Relaxed crystal structures

V2MnCo3Ga2 (Pn-3m), relaxed in r2SCAN:
{"group": "Pn-3m", "origin": 2, "cell": {"a": 5.748}, "sites": [["V", "4b", 0, 0, 0], ["Mn", "2a", 0.25, 0.25, 0.25], ["Co", "6d", 0.25, 0.75, 0.75], ["Ga", "4c", 0.5, 0.5, 0.5]]}

FeVTe2 (P-3m1), relaxed in r2SCAN:
{"group": "P-3m1", "cell": {"a": 4.121, "c": 6.114}, "sites": [["V", "1a", 0, 0, 0], ["Fe", "1b", 0, 0, 0.5], ["Te", "2d", "1/3", "2/3", 0.2522]]}

FeVTe2 (P-3m1), relaxed in HSE06:
{"group": "P-3m1", "cell": {"a": 4.122, "c": 6.309}, "sites": [["V", "1a", 0, 0, 0], ["Fe", "1b", 0, 0, 0.5], ["Te", "2d", "1/3", "2/3", 0.2503]]}
